Relaxed structures: Fm-3m BaF2(111) on I4/mmm BaO2(001)

5 cells of BaF2(111) on 6 of BaO2(001), with [1-21] along [100]; the film is strained by +4.5% and +0.6% in the plane and −2.0% along its normal. The learned potential PET-MAD placed the film on the substrate, for up to three pairs of terminations. DFT then relaxed up to 6 Å on each side of the interface, with the rest of the substrate held and the rest of the film rigid, and the same atoms of each slab alone.

The interface (66 Ba, 60 F and 72 O atoms), relaxed in r2SCAN+rVV10:
198
Lattice="-7.5807 0 0 -3.7904 -11.3711 0 0 0 53.76" pbc="T T F"
O -7.585 -7.59 7.157
O -3.794 -7.59 7.157
O -7.585 -3.799 7.157
O -3.794 -3.799 7.157
O -3.794 -0.009 7.157
O -0.004 -0.009 7.157
Ba -9.481 -9.49 7.915
Ba -5.691 -9.49 7.915
Ba -5.691 -5.699 7.915
Ba -1.901 -5.699 7.915
Ba -5.691 -1.909 7.915
Ba -1.901 -1.909 7.915
O -7.587 -7.588 8.651
O -3.797 -7.588 8.651
O -7.587 -3.798 8.651
O -3.797 -3.798 8.651
O -3.797 -0.007 8.651
O -0.006 -0.007 8.651
O -9.479 -9.475 10.554
O -5.688 -9.475 10.554
O -5.688 -5.684 10.554
O -1.898 -5.684 10.554
O -5.688 -1.894 10.554
O -1.898 -1.894 10.554
Ba -7.584 -7.587 11.295
Ba -3.794 -7.587 11.295
Ba -7.584 -3.797 11.295
Ba -3.794 -3.797 11.295
Ba -3.794 -0.006 11.295
Ba -0.003 -0.006 11.295
O -9.476 -9.476 12.033
O -5.686 -9.476 12.033
O -5.686 -5.686 12.033
O -1.895 -5.686 12.033
O -5.685 -1.895 12.033
O -1.895 -1.895 12.033
O -7.581 -7.581 13.949
O -3.79 -7.581 13.949
O -7.581 -3.79 13.949
O -3.79 -3.79 13.949
O -3.79 0 13.949
O 0 0 13.949
Ba -9.476 -9.476 14.694
Ba -5.686 -9.476 14.694
Ba -5.686 -5.686 14.694
Ba -1.895 -5.686 14.694
Ba -5.685 -1.895 14.694
Ba -1.895 -1.895 14.694
O -7.581 -7.581 15.439
O -3.79 -7.581 15.439
O -7.581 -3.79 15.439
O -3.79 -3.79 15.439
O -3.79 0 15.439
O 0 0 15.439
O -9.476 -9.476 17.355
O -5.686 -9.476 17.355
O -5.686 -5.686 17.355
O -1.895 -5.686 17.355
O -5.685 -1.895 17.355
O -1.895 -1.895 17.355
Ba -7.581 -7.581 18.101
Ba -3.79 -7.581 18.101
Ba -7.581 -3.79 18.101
Ba -3.79 -3.79 18.101
Ba -3.79 0 18.101
Ba 0 0 18.101
O -9.476 -9.476 18.845
O -5.686 -9.476 18.845
O -5.686 -5.686 18.845
O -1.895 -5.686 18.845
O -5.685 -1.895 18.845
O -1.895 -1.895 18.845
O -7.581 -7.581 20.762
O -3.79 -7.581 20.762
O -7.581 -3.79 20.762
O -3.79 -3.79 20.762
O -3.79 0 20.762
O 0 0 20.762
Ba -9.49 -9.479 21.491
Ba -5.674 -9.478 21.505
Ba -5.679 -5.686 21.515
Ba -1.904 -5.677 21.505
Ba -5.692 -1.906 21.51
Ba -1.89 -1.897 21.517
O -7.594 -11.367 22.241
O -7.596 -7.584 22.239
O -3.777 -7.579 22.24
O -7.583 -3.796 22.245
O -3.791 -3.783 22.245
O -7.57 -0.002 22.241
O -5.675 -9.467 24.143
O -9.48 -9.479 24.183
O -5.685 -5.73 24.175
O -1.903 -5.658 24.191
O -5.692 -1.924 24.198
O -1.898 -1.847 24.188
Ba -7.587 -11.325 24.847
Ba -7.59 -7.611 24.824
Ba -3.787 -7.563 24.915
Ba -7.581 -3.868 24.947
Ba -3.791 -3.721 24.945
Ba -7.578 -0.029 24.922
O -5.696 -9.466 25.633
O -9.491 -9.478 25.665
O -5.686 -5.748 25.663
O -1.925 -5.662 25.675
O -5.708 -1.926 25.682
O -1.904 -1.829 25.676
F -3.587 -7.352 27.587
F -7.417 -4.767 27.597
F -3.62 -2.943 27.6
F -7.383 -0.346 27.591
F -7.353 -9.583 27.775
Ba -9.859 -9.544 28.382
Ba -6.069 -7.277 28.392
Ba -2.297 -5.057 28.388
Ba -6.087 -2.667 28.394
Ba -2.283 -0.478 28.396
F -8.604 -7.253 29.21
F -4.876 -5.047 29.245
F -4.825 -0.479 29.223
F -4.839 -9.544 29.254
F -1.077 -2.686 29.251
F -9.854 -9.548 31.022
F -6.074 -7.279 30.999
F -2.282 -5.016 31.018
F -6.071 -2.718 31.02
F -2.283 -0.456 31.006
Ba -4.825 -9.553 31.864
Ba -8.615 -7.281 31.866
Ba -4.829 -5 31.863
Ba -1.038 -2.734 31.867
Ba -4.825 -0.45 31.868
F -7.372 -9.552 32.709
F -3.582 -7.278 32.709
F -7.372 -5.004 32.709
F -3.582 -2.729 32.709
F -7.372 -0.455 32.709
F -4.813 -9.55 34.51
F -8.603 -7.276 34.51
F -4.813 -5.001 34.51
F -1.022 -2.727 34.51
F -4.813 -0.453 34.51
Ba -7.356 -9.551 35.352
Ba -3.565 -7.277 35.352
Ba -7.356 -5.002 35.352
Ba -3.565 -2.728 35.352
Ba -7.356 -0.454 35.352
F -9.899 -9.552 36.193
F -6.109 -7.278 36.193
F -2.318 -5.004 36.193
F -6.109 -2.729 36.193
F -2.318 -0.455 36.193
F -7.34 -9.55 37.993
F -3.549 -7.276 37.993
F -7.34 -5.001 37.993
F -3.549 -2.727 37.993
F -7.34 -0.453 37.993
Ba -9.883 -9.551 38.836
Ba -6.092 -7.277 38.836
Ba -2.302 -5.002 38.836
Ba -6.092 -2.728 38.836
Ba -2.302 -0.454 38.836
F -4.845 -9.552 39.677
F -8.635 -7.278 39.677
F -4.845 -5.004 39.677
F -1.055 -2.729 39.677
F -4.845 -0.455 39.677
F -9.867 -9.55 41.477
F -6.076 -7.276 41.477
F -2.286 -5.001 41.477
F -6.076 -2.727 41.477
F -2.286 -0.453 41.477
Ba -4.836 -9.551 42.331
Ba -8.626 -7.277 42.331
Ba -4.836 -5.002 42.331
Ba -1.046 -2.728 42.331
Ba -4.836 -0.454 42.331
F -7.373 -9.549 43.192
F -3.583 -7.275 43.192
F -7.373 -5.001 43.192
F -3.583 -2.727 43.192
F -7.373 -0.452 43.192
F -4.82 -9.551 44.952
F -8.611 -7.277 44.952
F -4.82 -5.003 44.952
F -1.03 -2.728 44.952
F -4.82 -0.454 44.952
Ba -7.361 -9.554 45.805
Ba -3.571 -7.28 45.805
Ba -7.361 -5.006 45.805
Ba -3.571 -2.731 45.805
Ba -7.361 -0.457 45.805
F -9.891 -9.549 46.555
F -6.101 -7.275 46.555
F -2.31 -5.001 46.555
F -6.101 -2.727 46.555
F -2.31 -0.452 46.555

The strained slab of Fm-3m BaF2(111) alone (30 Ba and 60 F atoms), relaxed in r2SCAN+rVV10:
90
Lattice="-7.5807 0 0 -3.7904 -11.3711 0 0 0 32" pbc="T T F"
F -7.362 -9.556 6.545
F -3.572 -7.284 6.543
F -7.359 -5.003 6.546
F -3.573 -2.736 6.539
F -7.364 -0.461 6.542
Ba -9.899 -9.557 7.292
Ba -6.108 -7.282 7.292
Ba -2.319 -5.007 7.291
Ba -6.112 -2.735 7.288
Ba -2.321 -0.46 7.288
F -4.856 -9.557 8.143
F -8.645 -7.28 8.143
F -4.854 -5.009 8.143
F -1.068 -2.734 8.141
F -4.855 -0.459 8.141
F -9.882 -9.554 9.901
F -6.092 -7.279 9.902
F -2.302 -5.004 9.902
F -6.093 -2.729 9.899
F -2.302 -0.456 9.9
Ba -4.846 -9.553 10.762
Ba -8.636 -7.279 10.763
Ba -4.845 -5.004 10.764
Ba -1.056 -2.729 10.763
Ba -4.846 -0.457 10.762
F -7.389 -9.552 11.616
F -3.599 -7.278 11.616
F -7.389 -5.004 11.616
F -3.599 -2.73 11.616
F -7.389 -0.456 11.616
F -4.83 -9.55 13.416
F -8.62 -7.276 13.416
F -4.83 -5.002 13.416
F -1.04 -2.728 13.416
F -4.83 -0.453 13.416
Ba -7.373 -9.551 14.258
Ba -3.582 -7.277 14.258
Ba -7.373 -5.003 14.258
Ba -3.582 -2.728 14.258
Ba -7.373 -0.454 14.258
F -9.916 -9.552 15.1
F -6.125 -7.278 15.1
F -2.335 -5.004 15.1
F -6.125 -2.73 15.1
F -2.335 -0.456 15.1
F -7.357 -9.55 16.9
F -3.566 -7.276 16.9
F -7.357 -5.002 16.9
F -3.566 -2.728 16.9
F -7.357 -0.453 16.9
Ba -9.899 -9.551 17.742
Ba -6.109 -7.277 17.742
Ba -2.319 -5.003 17.742
Ba -6.109 -2.728 17.742
Ba -2.319 -0.454 17.742
F -4.862 -9.552 18.584
F -8.652 -7.278 18.584
F -4.862 -5.004 18.584
F -1.072 -2.73 18.584
F -4.862 -0.456 18.584
F -9.884 -9.55 20.384
F -6.093 -7.276 20.384
F -2.303 -5.002 20.384
F -6.093 -2.728 20.384
F -2.303 -0.453 20.384
Ba -4.853 -9.551 21.238
Ba -8.643 -7.277 21.238
Ba -4.853 -5.003 21.238
Ba -1.062 -2.728 21.238
Ba -4.853 -0.454 21.238
F -7.39 -9.55 22.099
F -3.6 -7.275 22.099
F -7.39 -5.001 22.099
F -3.6 -2.727 22.099
F -7.39 -0.453 22.099
F -4.837 -9.551 23.858
F -8.628 -7.277 23.858
F -4.837 -5.003 23.858
F -1.047 -2.729 23.858
F -4.837 -0.455 23.858
Ba -7.378 -9.554 24.711
Ba -3.588 -7.28 24.711
Ba -7.378 -5.006 24.711
Ba -3.588 -2.732 24.711
Ba -7.378 -0.458 24.711
F -9.908 -9.549 25.461
F -6.117 -7.275 25.461
F -2.327 -5.001 25.461
F -6.117 -2.727 25.461
F -2.327 -0.453 25.461
